Relaxed surfaces of LiLa3Ga10 (Pmmm)

Miller indices refer to the conventional cell with roughly a = 4.4 Å, b = 4.5 Å, c = 15.2 Å. A slab's termination, or an adsorbate's site, needn't be the most stable one. Unless it was free, the lattice is the bulk crystal's, which may come from another functional.

A (112) slab (30 Ga, 9 La and 3 Li atoms), relaxed in RPBE with the first 14 atoms held:
42
Lattice="6.3391 0 0 -0.1372 16.6277 0 0 0 23.4975" pbc="T T F"
Li 3.101 15.42 10.75
Ga 1.619 5.34 11.735
Ga 3.17 9.365 11.681
Ga 1.55 13.584 11.707
Ga 4.72 13.6 11.713
Ga 0.069 1.338 11.799
La 3.238 2.352 12.217
La 4.789 6.502 12.214
La 0 10.652 12.211
Ga 3.17 11.667 12.63
Ga 0.069 3.639 12.748
Ga 1.619 7.664 12.693
Ga 1.55 16.048 12.722
Ga 4.72 16.032 12.716
Li -0.059 16.19 7.536
Ga 1.751 14.618 8.82
Ga 4.458 14.628 8.818
Ga 3.214 2.396 8.861
Ga 0.278 10.378 8.874
Ga 5.08 6.362 8.95
La 0.022 3.506 9.396
La 1.588 7.628 9.372
La 3.146 11.806 9.372
Ga -0.067 12.838 9.365
Ga 1.512 0.573 9.547
Ga 4.958 0.575 9.541
Ga 4.862 8.785 9.821
Ga 3.322 4.724 9.89
Li -0.021 13.789 13.688
Ga 4.734 4.209 14.633
Ga -0.065 8.279 14.565
Ga 3.3 0.165 15.04
La 0.09 1.176 15.04
La 3.214 9.472 15.038
La 1.652 5.378 15.068
Ga 1.859 12.413 15.09
Ga 4.462 12.419 15.126
Ga 2.951 2.623 15.535
Ga 4.518 6.631 15.484
Ga 0.007 10.662 15.48
Ga 1.382 14.959 15.484
Ga 4.951 14.961 15.5

A (112) slab with N added as an adsorbate (30 Ga, 9 La, 3 Li and 1 N atoms), relaxed in RPBE with the first 23 atoms held:
43
Lattice="6.3391 0 0 -0.1372 16.6277 0 0 0 23.4975" pbc="T T F"
Li -0.059 16.19 6.286
Ga 3.214 2.396 7.611
Ga 0.278 10.378 7.624
Ga 1.751 14.618 7.57
Ga 4.458 14.628 7.568
Ga 5.08 6.362 7.7
La 0.022 3.506 8.146
La 1.588 7.628 8.122
La 3.146 11.806 8.122
Ga -0.067 12.838 8.115
Ga 1.512 0.573 8.297
Ga 4.958 0.575 8.291
Ga 3.322 4.724 8.64
Ga 4.862 8.785 8.571
Li 3.101 15.42 9.5
Ga 3.17 9.365 10.431
Ga 0.069 1.338 10.549
Ga 1.619 5.34 10.485
Ga 1.55 13.584 10.457
Ga 4.72 13.6 10.463
La 3.238 2.352 10.967
La 4.789 6.502 10.964
La 0 10.652 10.961
Ga 1.531 7.703 11.379
Ga 3.134 11.729 11.495
Ga 0.142 3.619 11.593
Ga 1.576 16.01 11.558
Ga 4.633 16.02 11.564
Li -0.018 13.769 12.467
Ga 6.229 8.399 13.205
Ga 4.778 4.089 13.431
La 0.09 1.181 13.821
Ga 3.302 0.169 13.916
Ga 1.864 12.419 13.928
Ga 4.462 12.429 13.924
La 1.772 5.556 14.006
La 3.183 9.301 13.954
Ga 4.893 6.492 14.318
Ga 0.002 10.706 14.289
Ga 1.378 14.963 14.269
Ga 4.968 14.959 14.287
Ga 2.938 2.63 14.357
N 3.148 7.173 14.697

A (112) slab (30 Ga, 9 La and 3 Li atoms), relaxed in RPBE with the first 23 atoms held:
42
Lattice="6.3391 0 0 -0.1372 16.6277 0 0 0 23.4975" pbc="T T F"
Li -0.059 16.19 6.286
Ga 3.214 2.396 7.611
Ga 0.278 10.378 7.624
Ga 1.751 14.618 7.57
Ga 4.458 14.628 7.568
Ga 5.08 6.362 7.7
La 0.022 3.506 8.146
La 1.588 7.628 8.122
La 3.146 11.806 8.122
Ga -0.067 12.838 8.115
Ga 1.512 0.573 8.297
Ga 4.958 0.575 8.291
Ga 3.322 4.724 8.64
Ga 4.862 8.785 8.571
Li 3.101 15.42 9.5
Ga 3.17 9.365 10.431
Ga 0.069 1.338 10.549
Ga 1.619 5.34 10.485
Ga 1.55 13.584 10.457
Ga 4.72 13.6 10.463
La 3.238 2.352 10.967
La 4.789 6.502 10.964
La 0 10.652 10.961
Ga 1.639 7.67 11.524
Ga 3.151 11.725 11.475
Ga 1.594 16.02 11.55
Ga 0.079 3.633 11.563
Ga 4.619 16.033 11.557
Li -0.026 13.798 12.455
Ga 6.254 8.284 13.339
Ga 4.709 4.219 13.4
La 0.077 1.178 13.805
La 1.636 5.39 13.843
La 3.209 9.487 13.813
Ga 3.289 0.173 13.926
Ga 1.847 12.425 13.924
Ga 4.462 12.431 13.953
Ga 4.494 6.641 14.248
Ga 0 10.659 14.246
Ga 2.925 2.642 14.307
Ga 1.358 14.967 14.279
Ga 4.95 14.963 14.286

A (001) slab (20 Ga, 6 La and 2 Li atoms), relaxed in r2SCAN+rVV10 with the first 10 atoms held:
28
Lattice="6.2096 0 0 0.1505 6.2078 0 0 0 30.6517" pbc="T T F"
Ga 3.105 0 12.918
Ga 0.075 3.104 12.918
Ga 1.59 1.552 14.094
Ga 4.77 4.656 14.094
La 4.695 1.552 15.326
La 1.665 4.656 15.326
Ga 1.59 1.552 16.557
Ga 4.77 4.656 16.557
Ga 3.105 0 17.734
Ga 0.075 3.104 17.734
Li 0 0 7.348
Ga 4.596 1.653 8.83
Ga 1.764 4.555 8.83
Ga 1.666 1.626 8.878
Ga 4.694 4.581 8.878
Ga 3.105 0 10.433
Ga 0.075 3.104 10.433
La 0 0 11.533
La 3.18 3.104 11.577
La 0 0 19.075
La 3.18 3.104 19.118
Ga 3.105 0 20.218
Ga 0.075 3.104 20.218
Ga 1.514 1.477 21.773
Ga 4.793 1.451 21.822
Ga 4.846 4.73 21.773
Ga 1.567 4.757 21.822
Li 3.18 3.104 23.304
